Relaxed surfaces of STe2Cd3 (Cc)

Miller indices refer to the conventional cell with roughly a = 7.6 Å, b = 13.2 Å, c = 7.6 Å, beta = 109.5°. A slab's termination, or an adsorbate's site, needn't be the most stable one. Unless it was free, the lattice is the bulk crystal's, which may come from another functional.

A (010) slab (12 Cd, 4 S and 8 Te atoms), relaxed in r2SCAN+rVV10 with the first 8 atoms held:
24
Lattice="7.6844 0 0 2.5467 7.2663 0 0 0 25.7549" pbc="T T F"
Cd 3.939 2.784 11.455
Te 8.95 3.627 11.607
Te 6.381 7.26 11.738
Cd 9.054 6.417 11.89
Cd 7.707 2.549 13.896
Te 5.115 3.647 13.865
S 0.005 0.002 13.976
Cd 4.988 6.469 14.061
Te 6.265 7.212 6.936
S 8.928 3.603 7.239
Cd 8.598 5.996 7.772
Cd 3.407 2.546 7.87
Cd 7.572 2.854 9.224
Cd 5.208 6.227 9.344
S 5.127 3.649 9.363
Te 0.048 0.045 9.519
S 3.867 0.023 16.044
Te 1.341 3.693 16.066
Cd 8.901 6.536 16.072
Cd 3.939 2.592 16.245
Cd 4.878 6.154 17.666
Cd 7.349 2.518 17.884
Te 10.123 7.138 18.53
Te 4.963 3.584 18.671

A (010) slab (12 Cd, 4 S and 8 Te atoms), relaxed in r2SCAN+rVV10:
24
Lattice="7.6844 0 0 2.5467 7.2663 0 0 0 25.8329" pbc="T T F"
Te 10.171 7.202 7.077
S 5.137 3.666 7.191
Cd 7.276 2.583 7.8
Cd 4.874 6.034 7.879
Cd 3.973 2.821 9.237
Te 1.348 3.697 9.614
Cd 9.196 6.52 9.615
Te 3.935 0.062 9.722
Te 5.163 3.691 11.701
S 0.075 0.043 11.806
Cd 7.756 2.598 11.893
Cd 5.057 6.503 12.057
Cd 8.9 6.503 13.776
Cd 3.914 2.598 13.94
S 3.918 0.043 14.027
Te 1.321 3.691 14.132
Te 0.093 0.062 16.111
Te 5.19 3.697 16.219
Cd 5.354 6.52 16.218
Cd 7.815 2.821 16.596
Cd 3.434 2.583 18.033
Cd 8.716 6.034 17.954
S 1.295 3.666 18.642
Te 6.329 7.202 18.755

A (101) slab (30 Cd, 10 S and 20 Te atoms), relaxed in r2SCAN+rVV10 with the first 12 atoms held:
60
Lattice="12.5489 0 0 0 13.3505 0 0 0 23.5992" pbc="T T F"
Cd 7.803 7.624 11.64
Cd 1.529 12.402 11.64
S 3.138 1.034 11.802
Te 9.414 1.145 11.789
Cd 1.681 3.12 11.811
Cd 7.956 3.555 11.811
Te 3.14 5.53 11.789
S 9.412 5.641 11.802
Te 9.397 9.948 11.801
Te 3.123 10.078 11.801
Cd 1.485 7.79 11.96
Cd 7.76 12.236 11.96
Te 3.259 9.958 7.037
Te 9.533 10.067 7.037
Te 3.252 1.116 7.108
Te 9.526 5.559 7.108
S 9.577 1.049 7.323
S 3.302 5.626 7.323
Cd 8.409 3.152 7.853
Cd 2.135 3.523 7.853
Cd 2.021 7.652 7.892
Cd 8.169 7.831 7.94
Cd 1.895 12.195 7.94
Cd 8.295 12.374 7.892
Cd 11.005 0.956 9.397
Cd 4.73 5.719 9.397
Cd 4.711 9.802 9.441
Cd 10.985 10.224 9.441
Cd 4.5 1.124 9.62
Te 12.524 3.315 9.573
Te 6.249 3.36 9.573
Cd 10.775 5.551 9.62
S 6.273 7.756 9.579
Te 12.457 7.821 9.643
Te 6.182 12.205 9.643
S 12.547 12.27 9.579
Cd 4.626 0.966 13.936
Cd 10.9 5.709 13.936
Te 6.228 3.315 14.021
Te 12.503 3.36 14.021
Te 6.24 7.814 13.969
S 12.48 7.753 13.998
Te 12.515 12.212 13.969
S 6.206 12.273 13.998
Cd 10.987 9.836 14.172
Cd 4.713 10.189 14.172
Cd 10.839 1.098 14.256
Cd 4.564 5.578 14.256
Cd 1.871 7.691 15.586
Cd 8.145 12.335 15.586
Cd 8.373 3.23 15.763
Cd 2.098 3.445 15.763
Cd 8.304 7.797 15.793
Cd 2.029 12.228 15.793
S 9.367 1.031 16.28
S 3.093 5.644 16.28
Te 3.428 1.143 16.487
Te 9.702 5.532 16.487
Te 3.256 9.887 16.56
Te 9.531 10.139 16.56

A (22-1) slab (24 Cd, 8 S and 16 Te atoms), relaxed in r2SCAN+rVV10 with the first 18 atoms held:
48
Lattice="7.7058 0 0 1.3071 14.6798 0 0 0 27.1269" pbc="T T F"
Cd 4.099 0.191 11.251
Te 4.162 2.993 11.517
Cd 1.473 3.832 11.485
Te 1.561 6.577 12.068
Cd 6.65 7.635 12.118
S 6.699 10.154 12.6
Cd 4.372 11.193 12.828
S 4.272 13.726 13.226
Cd 1.868 14.551 13.347
Te 0.385 2.639 13.78
Cd 5.395 3.432 13.999
Te 5.511 6.229 14.295
Cd 2.829 7.016 14.546
Te 2.892 9.818 14.812
Cd 7.909 10.657 14.78
Te 7.997 13.402 15.363
Cd 5.381 14.46 15.413
S 4.122 2.299 15.895
Te 4.437 3.483 6.901
Te 1.704 7.153 7.466
Cd 2.119 4.424 7.864
Te 6.836 10.727 8.008
Cd 7.023 8.008 8.511
Te 4.459 14.597 8.582
Cd 4.498 11.885 8.909
S 0.312 3.305 9.325
Cd 5.549 4.2 9.252
Cd 0.727 0.836 9.417
Cd 3.09 7.58 9.834
S 5.496 6.742 10.03
Cd 7.933 11.172 10.52
Te 2.93 10.342 10.569
Te 8.086 13.967 11.046
Cd 1.715 3.237 16.197
S 1.632 5.832 16.501
Cd 6.878 6.56 16.74
Te 6.832 9.411 17.084
Cd 4.12 10.168 17.274
Te 4.037 13.046 17.485
Cd 5.691 3.134 17.646
Cd 1.397 14.176 17.876
Cd 3.167 6.801 18.203
Te 0.431 2.151 18.478
Cd 1.05 10.343 18.852
Cd 6.229 12.776 18.902
Te 5.488 5.543 18.971
S 3.078 9.059 19.276
S 8.381 12.62 19.838
